Relaxed structures from a DFT study of the etch step CCl4(g) → CCl3 (on 2 Pd) + Cl (on 3 Pd), where the CCl3 is held only through its Cl, with no bond from its C to the surface (CCl4 breaking its C-Cl bond) on bare Pd(111)

They can include metastable forms and reference structures, such as a clean host or a free molecule. Learned potentials proposed many of the starting structures, and made any amorphous part.

A slab (CCl4Pd64, net moment 25 μB), relaxed in r2SCAN+rVV10 with the first 32 atoms held:
69
Lattice="11.0037 0 0 -5.5019 9.5295 0 0 0 25" pbc="T T F"
Pd 0 1.589 6
Pd 2.751 1.589 6
Pd 5.503 1.589 6
Pd 8.254 1.589 6
Pd -1.375 3.971 6
Pd 1.375 3.971 6
Pd 4.127 3.971 6
Pd 6.878 3.971 6
Pd -2.751 6.354 6
Pd 0 6.354 6
Pd 2.751 6.354 6
Pd 5.503 6.354 6
Pd -4.127 8.736 6
Pd -1.376 8.736 6
Pd 1.375 8.736 6
Pd 4.127 8.736 6
Pd 1.375 0.794 8.246
Pd 4.127 0.794 8.246
Pd 6.878 0.794 8.246
Pd 9.629 0.794 8.246
Pd 0 3.177 8.246
Pd 2.751 3.177 8.246
Pd 5.503 3.177 8.246
Pd 8.254 3.177 8.246
Pd -1.375 5.559 8.246
Pd 1.375 5.559 8.246
Pd 4.127 5.559 8.246
Pd 6.878 5.559 8.246
Pd -2.751 7.942 8.246
Pd 0 7.942 8.246
Pd 2.751 7.942 8.246
Pd 5.503 7.942 8.246
Pd -1.371 2.38 10.47
Pd 1.378 2.391 10.48
Pd 4.128 2.38 10.469
Pd 6.88 2.381 10.473
Pd -2.749 4.765 10.47
Pd 0.007 4.766 10.49
Pd 2.748 4.767 10.491
Pd 5.505 4.765 10.469
Pd -4.124 7.148 10.469
Pd -1.366 7.142 10.48
Pd 1.378 7.141 10.49
Pd 4.121 7.141 10.481
Pd -5.498 9.528 10.469
Pd -2.75 9.528 10.469
Pd 0.002 9.528 10.47
Pd 2.755 9.528 10.47
Pd -0.003 1.569 12.727
Pd 2.763 1.569 12.726
Pd 5.509 1.587 12.729
Pd 8.255 1.587 12.729
Pd -1.393 3.955 12.716
Pd 4.153 3.955 12.715
Pd 6.882 3.966 12.729
Pd -2.764 6.352 12.726
Pd 5.525 6.352 12.726
Pd -4.122 8.733 12.73
Pd -1.381 8.747 12.726
Pd 4.142 8.748 12.728
Pd 1.38 8.758 12.716
Pd 1.38 3.933 12.758
Pd -0.024 6.366 12.757
Pd 2.785 6.367 12.759
Cl 1.382 3.868 15.315
Cl -0.091 6.398 15.316
Cl 2.837 6.408 15.31
C 1.376 5.558 15.926
Cl 1.38 5.559 17.675

A slab (CCl4Pd64, net moment 24.6 μB), relaxed in r2SCAN+rVV10 with the first 32 atoms held:
69
Lattice="11.0037 0 0 -5.5019 9.5295 0 0 0 25" pbc="T T F"
Pd 0 1.589 6
Pd 2.751 1.589 6
Pd 5.503 1.589 6
Pd 8.254 1.589 6
Pd -1.375 3.971 6
Pd 1.375 3.971 6
Pd 4.127 3.971 6
Pd 6.878 3.971 6
Pd -2.751 6.354 6
Pd 0 6.354 6
Pd 2.751 6.354 6
Pd 5.503 6.354 6
Pd -4.127 8.736 6
Pd -1.376 8.736 6
Pd 1.375 8.736 6
Pd 4.127 8.736 6
Pd 1.375 0.794 8.246
Pd 4.127 0.794 8.246
Pd 6.878 0.794 8.246
Pd 9.629 0.794 8.246
Pd 0 3.177 8.246
Pd 2.751 3.177 8.246
Pd 5.503 3.177 8.246
Pd 8.254 3.177 8.246
Pd -1.375 5.559 8.246
Pd 1.375 5.559 8.246
Pd 4.127 5.559 8.246
Pd 6.878 5.559 8.246
Pd -2.751 7.942 8.246
Pd 0 7.942 8.246
Pd 2.751 7.942 8.246
Pd 5.503 7.942 8.246
Pd 0.002 0.002 10.461
Pd 2.755 0 10.466
Pd -1.377 2.388 10.48
Pd 1.382 2.391 10.482
Pd 4.128 2.381 10.465
Pd 6.877 2.381 10.469
Pd -2.744 4.757 10.484
Pd 0.003 4.765 10.474
Pd 2.746 4.766 10.497
Pd 5.503 4.763 10.467
Pd -4.122 7.147 10.463
Pd -1.364 7.144 10.483
Pd 1.374 7.149 10.507
Pd 4.124 7.143 10.469
Pd 0.008 9.525 10.478
Pd 2.748 9.525 10.475
Pd 0.006 1.557 12.714
Pd 2.762 1.574 12.723
Pd 5.496 1.599 12.722
Pd 8.251 1.588 12.718
Pd 4.149 3.953 12.721
Pd 6.866 3.968 12.725
Pd -2.776 6.366 12.716
Pd 5.521 6.351 12.717
Pd -4.121 8.735 12.721
Pd -1.389 8.745 12.719
Pd 4.148 8.742 12.709
Pd 1.404 3.942 12.764
Pd -1.409 3.95 12.758
Pd 2.798 6.349 12.756
Pd -0.01 6.372 12.761
Pd 1.372 8.763 12.762
Cl -0.034 4.705 14.642
Cl 1.407 8.932 15.349
Cl 3.092 6.54 15.363
C 1.662 7.321 15.902
Cl 1.074 6.924 17.439

A slab (CCl4Pd64, net moment 24.7 μB), relaxed in r2SCAN+rVV10 with the first 32 atoms held:
69
Lattice="11.0037 0 0 -5.5019 9.5295 0 0 0 25" pbc="T T F"
Pd 0 1.589 6
Pd 2.751 1.589 6
Pd 5.503 1.589 6
Pd 8.254 1.589 6
Pd -1.375 3.971 6
Pd 1.375 3.971 6
Pd 4.127 3.971 6
Pd 6.878 3.971 6
Pd -2.751 6.354 6
Pd 0 6.354 6
Pd 2.751 6.354 6
Pd 5.503 6.354 6
Pd -4.127 8.736 6
Pd -1.376 8.736 6
Pd 1.375 8.736 6
Pd 4.127 8.736 6
Pd 1.375 0.794 8.246
Pd 4.127 0.794 8.246
Pd 6.878 0.794 8.246
Pd 9.629 0.794 8.246
Pd 0 3.177 8.246
Pd 2.751 3.177 8.246
Pd 5.503 3.177 8.246
Pd 8.254 3.177 8.246
Pd -1.375 5.559 8.246
Pd 1.375 5.559 8.246
Pd 4.127 5.559 8.246
Pd 6.878 5.559 8.246
Pd -2.751 7.942 8.246
Pd 0 7.942 8.246
Pd 2.751 7.942 8.246
Pd 5.503 7.942 8.246
Pd 0 -0.001 10.46
Pd 8.243 0 10.48
Pd -1.374 2.385 10.466
Pd 1.378 2.383 10.463
Pd 4.131 2.38 10.468
Pd 6.88 2.381 10.466
Pd -2.748 4.773 10.485
Pd -0.001 4.774 10.485
Pd 2.758 4.771 10.482
Pd 5.506 4.76 10.467
Pd -4.12 7.144 10.469
Pd -1.376 7.14 10.519
Pd 1.375 7.147 10.472
Pd 4.125 7.143 10.475
Pd -2.74 9.525 10.473
Pd 0.001 9.519 10.502
Pd 0.002 1.59 12.721
Pd 2.747 1.599 12.719
Pd 5.509 1.61 12.725
Pd 8.266 1.6 12.723
Pd 1.378 3.938 12.717
Pd 6.872 3.949 12.724
Pd -1.373 3.952 12.726
Pd 4.136 3.953 12.724
Pd 2.789 6.324 12.743
Pd 5.502 6.345 12.706
Pd -4.137 8.747 12.701
Pd 4.154 8.752 12.71
Pd -2.776 6.323 12.775
Pd -0.011 6.339 12.769
Pd -1.387 8.776 12.778
Pd 1.39 8.773 12.761
Cl 1.499 7.152 14.625
Cl -3.319 6.496 15.233
Cl -1.689 8.88 15.382
C -2.148 7.394 16.111
Cl -0.948 6.5 16.914
